Relaxed structures from a DFT study of a 4-layer stack of WS2 in AbA BcB AbA BaB stacking; sites lettered from the bottom, anions in capitals

They can include metastable forms, forms that only their symmetry keeps from distorting, and reference structures, such as a clean host or a free molecule. Many lattices were held, and may come from another functional.

A free-standing sheet (8 S and 4 W atoms), relaxed in r2SCAN+rVV10:
12
Lattice="2.7482 -1.5867 0 2.7482 1.5867 0 0 0 37" pbc="T T F"
S 0 0 7.551
W 1.832 0 9.115
S 0 0 10.68
S 1.832 0 13.808
W 3.664 0 15.373
S 1.832 0 16.938
S 0 0 20.058
W 1.832 0 21.623
S 0 0 23.188
S 1.832 0 26.323
W 0 0 27.889
S 1.832 0 29.453

A free-standing sheet (8 S and 4 W atoms), relaxed in rev-vdW-DF2:
12
Lattice="2.7455 -1.5851 0 2.7455 1.5851 0 0 0 37" pbc="T T F"
S 0 0 7.606
W 1.83 0 9.184
S 0 0 10.764
S 1.83 0 13.815
W 3.661 0 15.394
S 1.83 0 16.973
S 0 0 20.023
W 1.83 0 21.603
S 0 0 23.183
S 1.83 0 26.239
W 0 0 27.819
S 1.83 0 29.398

A free-standing sheet (8 S and 4 W atoms), relaxed in optB86b-vdW:
12
Lattice="2.7439 -1.5842 0 2.7439 1.5842 0 0 0 37" pbc="T T F"
S 0 0 7.581
W 1.829 0 9.16
S 0 0 10.74
S 1.829 0 13.806
W 3.659 0 15.386
S 1.829 0 16.966
S 0 0 20.029
W 1.829 0 21.609
S 0 0 23.19
S 1.829 0 26.264
W 0 0 27.844
S 1.829 0 29.423

A free-standing sheet (8 S and 4 W atoms), relaxed in LDA:
12
Lattice="2.7114 -1.5654 0 2.7114 1.5654 0 0 0 37" pbc="T T F"
S 0 0 7.828
W 1.808 0 9.393
S 0 0 10.959
S 1.808 0 13.896
W 3.615 0 15.461
S 1.808 0 17.027
S 0 0 19.968
W 1.808 0 21.534
S 0 0 23.101
S 1.808 0 26.045
W 0 0 27.612
S 1.808 0 29.176
